Relaxed structures: Ga(010) on W2C(101) (ζ-Fe2N structure)

The metal film is strained to fit the substrate, and the learned potential PET-MAD placed it. DFT then relaxed the substrate's upper half and the film's two nearest planes, with the rest of the film rigid.

The strained film alone (84 Ga atoms), relaxed in r2SCAN+rVV10:
84
Lattice="-7.0126 6.0644 0 -7.0126 -12.1288 0 0 0 31.5184" pbc="T T F"
Ga -10.299 -3.529 16.149
Ga -10.75 -8.309 16.183
Ga -5.771 -4.695 16.224
Ga -3.538 -3.085 16.217
Ga -8.97 -0.137 16.235
Ga -0.964 -1.638 16.3
Ga -2.575 0.784 16.317
Ga -4.609 -7.286 16.462
Ga -8.378 -7.033 16.523
Ga -7.744 -2.874 16.487
Ga -4.927 -0.679 16.532
Ga -6.672 1.25 16.543
Ga -12.648 -6.733 17.333
Ga -6.698 -8.726 17.86
Ga -7.637 -11.393 18.277
Ga -9.259 -9.202 18.289
Ga -3.772 -5.349 18.256
Ga -8.477 -4.711 18.253
Ga -11.789 -4.279 18.26
Ga -5.447 -2.849 18.305
Ga -2.884 -1.168 18.316
Ga -7.103 -0.796 18.346
Ga -4.407 1.391 18.313
Ga -8.718 2.319 18.277
Ga -10.299 -6.519 18.359
Ga -9.552 -1.898 18.391
Ga -6.271 3.143 18.406
Ga -6.333 -6.232 18.591
Ga -8.954 -8.784 20.776
Ga -6.62 -7.788 20.776
Ga -10.627 -6.922 20.776
Ga -3.945 -5.319 20.776
Ga -7.952 -4.453 20.776
Ga -11.96 -3.586 20.776
Ga -5.618 -3.456 20.776
Ga -9.625 -2.59 20.776
Ga -2.943 -0.987 20.776
Ga -6.951 -0.121 20.776
Ga -0.609 0.009 20.776
Ga -4.616 0.875 20.776
Ga -8.624 1.742 20.776
Ga -5.949 4.211 20.776
Ga -7.121 -9.954 22.201
Ga -4.446 -7.485 22.201
Ga -8.453 -6.618 22.201
Ga -12.46 -5.752 22.201
Ga -6.119 -5.622 22.201
Ga -10.126 -4.756 22.201
Ga -3.444 -3.153 22.201
Ga -7.452 -2.287 22.201
Ga -5.117 -1.291 22.201
Ga -9.125 -0.424 22.201
Ga -2.442 1.179 22.201
Ga -6.45 2.045 22.201
Ga -4.116 3.041 22.201
Ga -8.123 3.908 22.201
Ga -6.951 -9.217 24.558
Ga -10.958 -8.351 24.558
Ga -8.624 -7.355 24.558
Ga -12.631 -6.489 24.558
Ga -5.949 -4.886 24.558
Ga -9.956 -4.019 24.558
Ga -3.615 -3.89 24.558
Ga -7.622 -3.023 24.558
Ga -11.629 -2.157 24.558
Ga -0.94 -1.42 24.558
Ga -4.947 -0.554 24.558
Ga -8.954 0.312 24.558
Ga -2.613 0.442 24.558
Ga -6.62 1.308 24.558
Ga -7.452 -11.383 25.983
Ga -9.125 -9.521 25.983
Ga -6.45 -7.052 25.983
Ga -10.457 -6.185 25.983
Ga -4.116 -6.055 25.983
Ga -8.123 -5.189 25.983
Ga -12.13 -4.323 25.983
Ga -5.448 -2.72 25.983
Ga -9.455 -1.854 25.983
Ga -3.114 -1.724 25.983
Ga -7.121 -0.857 25.983
Ga -4.446 1.612 25.983
Ga -8.453 2.478 25.983
Ga -6.119 3.474 25.983

The substrate's slab alone (36 C and 72 W atoms), relaxed in r2SCAN+rVV10:
108
Lattice="-7.0126 6.0644 0 -7.0126 -12.1288 0 0 0 31.5184" pbc="T T F"
C -4.879 -8.351 5.5
C -4.879 -2.286 5.5
C -4.879 3.778 5.5
C -8.389 -9.886 5.685
W -6.372 -9.861 5.741
C -8.369 -6.831 5.712
C -8.389 -3.821 5.685
W -6.372 -3.797 5.741
C -8.369 -0.767 5.712
C -1.356 -0.767 5.712
C -8.389 2.243 5.685
W -6.372 2.267 5.741
W -6.339 -6.83 5.763
W -6.339 -0.765 5.763
W -6.339 5.299 5.763
W -10.357 -6.97 6.175
W -10.374 -3.673 6.168
W -3.362 -3.673 6.168
W -10.357 -0.906 6.175
W -3.344 -0.906 6.175
W -3.362 2.391 6.168
W -8.213 -8.363 7.194
W -8.21 -5.322 7.227
W -8.213 -2.298 7.194
W -8.21 0.742 7.227
W -1.197 0.742 7.227
W -8.213 3.766 7.194
C -10.305 -5.315 7.456
C -3.292 -5.315 7.456
C -3.292 0.749 7.456
W -12.389 -5.303 7.699
W -5.376 -5.303 7.699
W -5.376 0.762 7.699
W -5.358 -8.379 7.8
W -5.358 -2.315 7.8
W -5.358 3.75 7.8
W -10.125 -6.82 8.939
W -10.127 -3.803 8.934
W -3.115 -3.803 8.934
W -10.125 -0.756 8.939
W -3.112 -0.756 8.939
W -3.115 2.262 8.934
C -8.67 -8.361 9.223
C -12.187 -6.798 9.216
C -5.175 -6.798 9.216
C -8.67 -2.296 9.223
C -1.658 -2.296 9.223
C -5.175 -0.734 9.216
W -7.198 -9.842 9.523
W -7.24 -6.809 9.477
W -7.198 -3.777 9.523
W -7.24 -0.745 9.477
W -7.198 2.287 9.523
W -7.24 5.319 9.477
W -5.047 -8.366 10.668
W -12 -5.34 10.722
W -4.987 -5.34 10.722
W -5.047 -2.302 10.668
W -4.987 0.725 10.722
W -5.047 3.763 10.668
C -7.087 -11.377 10.94
C -7.087 -5.312 10.94
C -7.087 0.752 10.94
C -10.607 -3.786 11.041
C -3.594 -3.786 11.041
C -3.594 2.278 11.041
W -9.171 -5.315 11.243
W -9.171 0.749 11.243
W -2.158 0.749 11.243
W -9.18 -8.328 11.262
W -9.18 -2.263 11.262
W -2.168 -2.263 11.262
W -7.01 -9.858 12.441
W -7.01 -3.794 12.441
W -7.01 2.271 12.441
W -6.94 -6.757 12.473
W -6.94 -0.693 12.473
W -6.94 5.371 12.473
C -5.539 -8.335 12.693
C -9.015 -6.791 12.741
C -5.539 -2.27 12.693
C -9.015 -0.726 12.741
C -2.002 -0.726 12.741
C -5.539 3.794 12.693
W -11.086 -6.785 12.96
W -4.074 -6.786 12.96
W -4.074 -0.721 12.96
W -11.053 -3.713 13.102
W -4.041 -3.713 13.102
W -4.041 2.352 13.102
W -8.78 -8.517 13.938
W -8.78 -2.452 13.938
W -1.767 -2.452 13.938
W -8.955 -5.2 14.107
W -8.955 0.864 14.107
W -1.942 0.864 14.107
W -12.969 -5.362 14.482
C -10.938 -5.356 14.532
W -5.957 -5.362 14.482
C -3.926 -5.356 14.532
W -5.957 0.703 14.482
C -3.926 0.708 14.532
W -6.188 -8.34 14.584
W -6.187 -2.276 14.584
W -6.187 3.789 14.584
C -7.45 -9.963 14.834
C -7.45 -3.898 14.834
C -7.45 2.166 14.834

The strained film alone (84 Ga atoms), relaxed in r2SCAN+rVV10:
84
Lattice="-7.0126 6.0644 0 -7.0126 -12.1288 0 0 0 31.5184" pbc="T T F"
Ga -6.528 -9.583 16.517
Ga -10.535 -8.717 16.517
Ga -8.141 -7.413 16.511
Ga -12.148 -6.547 16.511
Ga -5.526 -5.251 16.517
Ga -9.533 -4.385 16.517
Ga -3.132 -3.948 16.511
Ga -7.139 -3.081 16.511
Ga -11.147 -2.215 16.511
Ga -4.524 -0.919 16.517
Ga -8.532 -0.053 16.517
Ga -2.13 0.384 16.511
Ga -6.138 1.25 16.511
Ga -7.53 4.279 16.517
Ga -7.024 -11.761 18.336
Ga -8.64 -9.582 18.336
Ga -6.022 -7.43 18.336
Ga -10.03 -6.563 18.336
Ga -3.631 -6.117 18.336
Ga -7.638 -5.251 18.336
Ga -11.645 -4.384 18.336
Ga -5.021 -3.098 18.336
Ga -9.028 -2.231 18.336
Ga -2.629 -1.785 18.336
Ga -6.636 -0.919 18.336
Ga -4.019 1.234 18.336
Ga -8.026 2.1 18.336
Ga -5.635 3.413 18.336
Ga -8.487 -9.005 20.799
Ga -6.153 -8.009 20.799
Ga -10.16 -7.143 20.799
Ga -3.478 -5.54 20.799
Ga -7.485 -4.674 20.799
Ga -11.492 -3.807 20.799
Ga -5.151 -3.677 20.799
Ga -9.158 -2.811 20.799
Ga -2.476 -1.208 20.799
Ga -6.483 -0.342 20.799
Ga -0.142 -0.212 20.799
Ga -4.149 0.654 20.799
Ga -8.156 1.521 20.799
Ga -5.482 3.99 20.799
Ga -6.654 -10.175 22.224
Ga -7.986 -6.839 22.224
Ga -11.993 -5.973 22.224
Ga -5.652 -5.843 22.224
Ga -9.659 -4.977 22.224
Ga -2.977 -3.374 22.224
Ga -6.984 -2.508 22.224
Ga -10.991 -1.641 22.224
Ga -4.65 -1.512 22.224
Ga -8.657 -0.645 22.224
Ga -1.975 0.958 22.224
Ga -5.982 1.824 22.224
Ga -3.648 2.82 22.224
Ga -7.656 3.686 22.224
Ga -6.483 -9.438 24.581
Ga -10.491 -8.572 24.581
Ga -8.156 -7.576 24.581
Ga -12.164 -6.71 24.581
Ga -5.482 -5.107 24.581
Ga -9.489 -4.24 24.581
Ga -3.147 -4.111 24.581
Ga -7.155 -3.244 24.581
Ga -11.162 -2.378 24.581
Ga -4.48 -0.775 24.581
Ga -8.487 0.091 24.581
Ga -2.146 0.221 24.581
Ga -6.153 1.087 24.581
Ga -7.485 4.423 24.581
Ga -6.984 -11.604 26.006
Ga -8.657 -9.742 26.006
Ga -5.982 -7.273 26.006
Ga -9.99 -6.406 26.006
Ga -3.648 -6.276 26.006
Ga -7.655 -5.41 26.006
Ga -11.663 -4.544 26.006
Ga -4.981 -2.941 26.006
Ga -8.988 -2.075 26.006
Ga -2.647 -1.945 26.006
Ga -6.654 -1.078 26.006
Ga -3.979 1.391 26.006
Ga -7.986 2.257 26.006
Ga -5.652 3.253 26.006
